Relaxed structures from a DFT study of Ni(CH3N(CH3)CH2C(CH3)O) adsorbed on Ni(111)

They can include metastable forms and reference structures, such as a clean host or a free molecule. Learned potentials proposed many of the starting structures, and made any amorphous part.

A slab (C5H11NNi65O, net moment 39.5 μB), relaxed in rev-vdW-DF2 with the first 32 atoms held:
83
Lattice="9.8909 0 0 -4.9455 8.5658 0 0 0 25" pbc="T T F"
Ni 0 0 6
Ni 2.473 0 6
Ni 4.946 0 6
Ni 7.418 0 6
Ni -1.236 2.141 6
Ni 1.236 2.141 6
Ni 3.709 2.141 6
Ni 6.182 2.141 6
Ni -2.473 4.283 6
Ni 0 4.283 6
Ni 2.473 4.283 6
Ni 4.946 4.283 6
Ni -3.709 6.424 6
Ni -1.236 6.424 6
Ni 1.236 6.424 6
Ni 3.709 6.424 6
Ni 0 1.428 8.019
Ni 2.473 1.428 8.019
Ni 4.946 1.428 8.019
Ni 7.418 1.428 8.019
Ni -1.236 3.569 8.019
Ni 1.236 3.569 8.019
Ni 3.709 3.569 8.019
Ni 6.182 3.569 8.019
Ni -2.473 5.71 8.019
Ni 0 5.71 8.019
Ni 2.473 5.71 8.019
Ni 4.946 5.71 8.019
Ni -3.709 7.852 8.019
Ni -1.236 7.852 8.019
Ni 1.236 7.852 8.019
Ni 3.709 7.852 8.019
Ni 1.245 0.701 10.014
Ni 6.182 0.713 10.029
Ni 8.659 0.713 10.034
Ni 2.483 2.841 10.026
Ni 0.003 2.861 10.036
Ni 7.421 2.853 10.028
Ni -1.233 4.991 10.041
Ni 1.222 5.001 10.005
Ni 3.74 4.991 10.023
Ni -2.467 7.13 10.034
Ni -0.007 7.145 10.027
Ni 2.474 7.131 10.025
Ni 4.958 7.133 10.024
Ni 3.711 0.737 10.071
Ni 4.94 2.861 10.068
Ni 6.174 4.978 10.064
Ni 2.465 4.36 11.906
Ni 1.193 2.096 12.005
Ni 6.206 2.124 12.009
Ni 8.655 2.134 12.041
Ni -2.457 4.279 12.031
Ni -1.231 6.411 12.037
Ni 1.223 6.438 12.019
Ni 3.721 6.437 12.001
Ni 6.181 6.406 12.037
Ni -2.484 8.542 12.027
Ni 0.003 8.556 12.03
Ni 2.477 8.558 12.03
Ni 4.946 8.552 12.028
Ni 0.029 4.26 12.109
Ni 3.7 2.151 12.183
Ni 4.935 4.267 12.273
Ni 1.818 3.389 13.824
O 3.653 2.672 14.057
C 4.522 3.75 14.198
H 3.774 5.826 14.289
H 6.265 2.452 14.391
H 1.63 6.425 14.627
C 5.81 3.325 14.889
H 6.548 4.142 14.896
C 3.822 4.932 14.932
N 2.424 4.597 15.332
C 1.647 5.833 15.554
H 4.407 5.214 15.833
H 0.614 5.569 15.819
H 5.585 3.04 15.937
H 3.006 2.863 16.401
H 2.094 6.436 16.368
C 2.417 3.775 16.563
H 1.382 3.497 16.806
H 2.845 4.345 17.409

A slab (C5H11NNi65O, net moment 40 μB), relaxed in rev-vdW-DF2 with the first 32 atoms held:
83
Lattice="9.8909 0 0 -4.9455 8.5658 0 0 0 25" pbc="T T F"
Ni 0 0 6
Ni 2.473 0 6
Ni 4.946 0 6
Ni 7.418 0 6
Ni -1.236 2.141 6
Ni 1.236 2.141 6
Ni 3.709 2.141 6
Ni 6.182 2.141 6
Ni -2.473 4.283 6
Ni 0 4.283 6
Ni 2.473 4.283 6
Ni 4.946 4.283 6
Ni -3.709 6.424 6
Ni -1.236 6.424 6
Ni 1.236 6.424 6
Ni 3.709 6.424 6
Ni 0 1.428 8.019
Ni 2.473 1.428 8.019
Ni 4.946 1.428 8.019
Ni 7.418 1.428 8.019
Ni -1.236 3.569 8.019
Ni 1.236 3.569 8.019
Ni 3.709 3.569 8.019
Ni 6.182 3.569 8.019
Ni -2.473 5.71 8.019
Ni 0 5.71 8.019
Ni 2.473 5.71 8.019
Ni 4.946 5.71 8.019
Ni -3.709 7.852 8.019
Ni -1.236 7.852 8.019
Ni 1.236 7.852 8.019
Ni 3.709 7.852 8.019
Ni 1.238 0.713 10.03
Ni 3.711 0.712 10.037
Ni 6.19 0.715 10.024
Ni 8.658 0.712 10.033
Ni 4.946 2.849 10.042
Ni 0.005 2.851 10.033
Ni 2.479 2.85 10.042
Ni 7.421 2.852 10.034
Ni -1.234 4.994 10.031
Ni 1.24 4.996 10.037
Ni 3.713 4.992 10.036
Ni 6.185 4.994 10.035
Ni -2.472 7.142 10.025
Ni 0.005 7.139 10.027
Ni 2.474 7.136 10.035
Ni 4.948 7.136 10.031
Ni 0.002 0 12.024
Ni 4.958 0.008 12.037
Ni 7.422 -0.001 12.03
Ni -1.234 2.138 12.039
Ni 1.237 2.137 12.04
Ni 6.186 2.137 12.036
Ni 0.001 4.271 12.028
Ni 2.476 4.28 12.039
Ni 4.947 4.279 12.039
Ni 7.421 4.274 12.035
Ni -1.239 6.4 12.018
Ni 1.237 6.423 12.043
Ni 3.71 6.42 12.03
Ni 6.183 6.419 12.025
Ni 2.467 0.004 12.059
Ni 3.711 2.135 12.065
Ni -1.206 7.814 13.882
H 5.864 6.37 14.486
H 0.468 4.037 14.83
H -2.168 5.138 14.977
O 0.245 6.885 15.01
H -4.22 8.042 15.064
C -3.806 7.058 15.318
C -0.261 5.873 15.521
N -2.346 7.171 15.496
C -1.757 5.84 15.733
C 0.534 4.641 15.764
H 1.593 4.883 15.913
H 5.607 6.678 16.243
H 2.471 0.512 16.378
H 0.136 4.032 16.588
C -2.061 8.089 16.62
H -2.013 5.438 16.735
H -0.979 8.184 16.768
H -2.531 7.72 17.553

A slab (C5H11NNi65O, net moment 39.3 μB), relaxed in rev-vdW-DF2 with the first 32 atoms held:
83
Lattice="9.8909 0 0 -4.9455 8.5658 0 0 0 25" pbc="T T F"
Ni 0 0 6
Ni 2.473 0 6
Ni 4.946 0 6
Ni 7.418 0 6
Ni -1.236 2.141 6
Ni 1.236 2.141 6
Ni 3.709 2.141 6
Ni 6.182 2.141 6
Ni -2.473 4.283 6
Ni 0 4.283 6
Ni 2.473 4.283 6
Ni 4.946 4.283 6
Ni -3.709 6.424 6
Ni -1.236 6.424 6
Ni 1.236 6.424 6
Ni 3.709 6.424 6
Ni 0 1.428 8.019
Ni 2.473 1.428 8.019
Ni 4.946 1.428 8.019
Ni 7.418 1.428 8.019
Ni -1.236 3.569 8.019
Ni 1.236 3.569 8.019
Ni 3.709 3.569 8.019
Ni 6.182 3.569 8.019
Ni -2.473 5.71 8.019
Ni 0 5.71 8.019
Ni 2.473 5.71 8.019
Ni 4.946 5.71 8.019
Ni -3.709 7.852 8.019
Ni -1.236 7.852 8.019
Ni 1.236 7.852 8.019
Ni 3.709 7.852 8.019
Ni 1.245 0.709 10.035
Ni 3.71 0.718 10.026
Ni 8.655 0.715 10.017
Ni 0 2.856 10.03
Ni 2.482 2.853 10.024
Ni -1.237 4.991 10.026
Ni 1.244 4.988 10.025
Ni 6.169 4.982 10.034
Ni -2.462 7.133 10.02
Ni 0.009 7.139 10.005
Ni 2.474 7.131 10.015
Ni 4.939 7.138 10.008
Ni 6.181 0.733 10.054
Ni 7.4 2.845 10.068
Ni 4.969 2.863 10.113
Ni 3.735 4.979 10.06
Ni 9.884 0.007 12.019
Ni -1.22 2.129 12.011
Ni 1.237 2.135 12.03
Ni 3.687 2.137 12.018
Ni -2.462 4.274 12.017
Ni 0.007 4.277 12.04
Ni 2.474 4.274 12.019
Ni -1.212 6.421 12.037
Ni 1.233 6.415 12.005
Ni 3.698 6.429 12.008
Ni 6.138 6.458 11.966
Ni -0.018 8.537 11.989
Ni 2.486 8.542 11.996
Ni -2.477 8.549 12.056
Ni 6.179 2.099 12.27
Ni 4.957 4.298 12.332
Ni -2.625 5.782 13.788
H 4.792 0.243 14.366
N 6.085 1.941 14.354
C 4.983 4.29 14.399
H 4.038 2.364 14.524
H 2.789 4.457 14.506
H 1.595 8.438 14.507
H 3.672 6.017 14.553
H 8.129 1.532 14.678
H 7.719 3.273 14.67
C 5.746 0.568 14.813
C 4.989 2.825 14.842
O 6.069 4.972 14.834
C 3.696 4.965 14.875
C 7.387 2.282 14.988
H 5.652 0.554 15.917
H 5.018 2.817 15.957
H 3.683 4.951 15.984
H 7.281 2.267 16.089

A slab (C5H11NNi65O, net moment 40 μB), relaxed in rev-vdW-DF2 with the first 32 atoms held:
83
Lattice="9.8909 0 0 -4.9455 8.5658 0 0 0 25" pbc="T T F"
Ni 0 0 6
Ni 2.473 0 6
Ni 4.946 0 6
Ni 7.418 0 6
Ni -1.236 2.141 6
Ni 1.236 2.141 6
Ni 3.709 2.141 6
Ni 6.182 2.141 6
Ni -2.473 4.283 6
Ni 0 4.283 6
Ni 2.473 4.283 6
Ni 4.946 4.283 6
Ni -3.709 6.424 6
Ni -1.236 6.424 6
Ni 1.236 6.424 6
Ni 3.709 6.424 6
Ni 0 1.428 8.019
Ni 2.473 1.428 8.019
Ni 4.946 1.428 8.019
Ni 7.418 1.428 8.019
Ni -1.236 3.569 8.019
Ni 1.236 3.569 8.019
Ni 3.709 3.569 8.019
Ni 6.182 3.569 8.019
Ni -2.473 5.71 8.019
Ni 0 5.71 8.019
Ni 2.473 5.71 8.019
Ni 4.946 5.71 8.019
Ni -3.709 7.852 8.019
Ni -1.236 7.852 8.019
Ni 1.236 7.852 8.019
Ni 3.709 7.852 8.019
Ni 1.241 0.712 10.034
Ni 3.715 0.712 10.034
Ni 6.187 0.71 10.034
Ni 8.658 0.712 10.031
Ni 4.95 2.846 10.023
Ni 0.006 2.854 10.036
Ni 2.479 2.858 10.041
Ni 7.421 2.855 10.034
Ni -1.233 4.994 10.037
Ni 1.244 4.994 10.042
Ni 3.712 4.996 10.038
Ni 6.184 4.991 10.025
Ni -2.468 7.137 10.03
Ni 0.008 7.135 10.033
Ni 2.476 7.136 10.033
Ni 4.943 7.135 10.027
Ni 0.006 0.001 12.024
Ni 2.484 0.001 12.033
Ni -1.232 2.143 12.03
Ni 1.241 2.142 12.037
Ni 3.715 2.139 12.035
Ni 6.185 2.137 12.03
Ni -2.471 4.281 12.04
Ni 0.005 4.281 12.038
Ni 4.942 4.266 12.032
Ni -3.686 6.438 12.015
Ni -1.223 6.428 12.027
Ni 1.243 6.424 12.041
Ni 0.006 8.564 12.039
Ni 2.477 8.562 12.029
Ni 2.479 4.284 12.064
Ni 3.709 6.425 12.07
Ni 5.027 5.685 13.884
H 0.232 0.28 14.476
H -0.708 5.734 14.799
H -2.81 7.668 14.942
O 6.497 4.754 14.991
H 3.586 8.329 15.086
C 4.658 8.364 15.32
C -2.678 5.633 15.498
N 5.165 6.989 15.496
C -1.227 5.418 15.734
C -3.266 7.008 15.71
H -1.007 4.353 15.874
H -0.124 0.396 16.239
H 3.393 6.319 16.412
H -0.834 6.027 16.56
C 4.468 6.353 16.633
H -2.992 7.416 16.706
H 4.833 5.329 16.777
H 4.627 6.935 17.563

A slab (C5H11NNi65O, net moment 39.5 μB), relaxed in rev-vdW-DF2 with the first 32 atoms held:
83
Lattice="9.8909 0 0 -4.9455 8.5658 0 0 0 25" pbc="T T F"
Ni 0 0 6
Ni 2.473 0 6
Ni 4.946 0 6
Ni 7.418 0 6
Ni -1.236 2.141 6
Ni 1.236 2.141 6
Ni 3.709 2.141 6
Ni 6.182 2.141 6
Ni -2.473 4.283 6
Ni 0 4.283 6
Ni 2.473 4.283 6
Ni 4.946 4.283 6
Ni -3.709 6.424 6
Ni -1.236 6.424 6
Ni 1.236 6.424 6
Ni 3.709 6.424 6
Ni 0 1.428 8.019
Ni 2.473 1.428 8.019
Ni 4.946 1.428 8.019
Ni 7.418 1.428 8.019
Ni -1.236 3.569 8.019
Ni 1.236 3.569 8.019
Ni 3.709 3.569 8.019
Ni 6.182 3.569 8.019
Ni -2.473 5.71 8.019
Ni 0 5.71 8.019
Ni 2.473 5.71 8.019
Ni 4.946 5.71 8.019
Ni -3.709 7.852 8.019
Ni -1.236 7.852 8.019
Ni 1.236 7.852 8.019
Ni 3.709 7.852 8.019
Ni 1.236 0.713 10.015
Ni 3.717 0.708 10.008
Ni 6.181 0.705 10.028
Ni 8.654 0.712 10.023
Ni 2.474 2.849 10.025
Ni 4.955 2.848 10.018
Ni 0.009 2.859 10.035
Ni 7.425 2.855 10.031
Ni 3.713 4.994 10.014
Ni 6.189 4.994 10.019
Ni -2.446 7.12 10.038
Ni 4.953 7.139 10.018
Ni -1.229 5.018 10.055
Ni 1.239 5.012 10.056
Ni 0.009 7.116 10.112
Ni 2.455 7.126 10.06
Ni 4.958 0.02 12.021
Ni 7.43 0.014 12.007
Ni 9.878 0.002 12.018
Ni -1.23 2.143 12.033
Ni 1.245 2.135 12.049
Ni 3.717 2.179 12.034
Ni 6.191 2.152 12.034
Ni -2.466 4.286 12.017
Ni -0.008 4.277 12.013
Ni 2.487 4.265 11.996
Ni 4.956 4.276 12.007
Ni 3.739 6.421 11.997
Ni 6.177 6.414 12.006
Ni -2.526 8.545 11.963
Ni -1.244 6.441 12.329
Ni 1.272 6.409 12.269
Ni 3.558 0.63 13.782
N 1.364 6.256 14.349
H 2.198 4.291 14.382
C -1.222 6.467 14.391
H -2.456 4.646 14.515
H -0.02 4.69 14.521
H 3.387 5.628 14.498
H -3.371 6.188 14.559
H 2.731 7.832 14.673
H 1.016 8.338 14.653
C 2.391 5.287 14.814
C 0.053 5.745 14.837
O -1.274 7.751 14.824
C -2.445 5.687 14.879
C 1.71 7.56 14.978
H 2.362 5.211 15.918
H -2.433 5.675 15.988
H 0.074 5.768 15.952
H 1.663 7.464 16.08
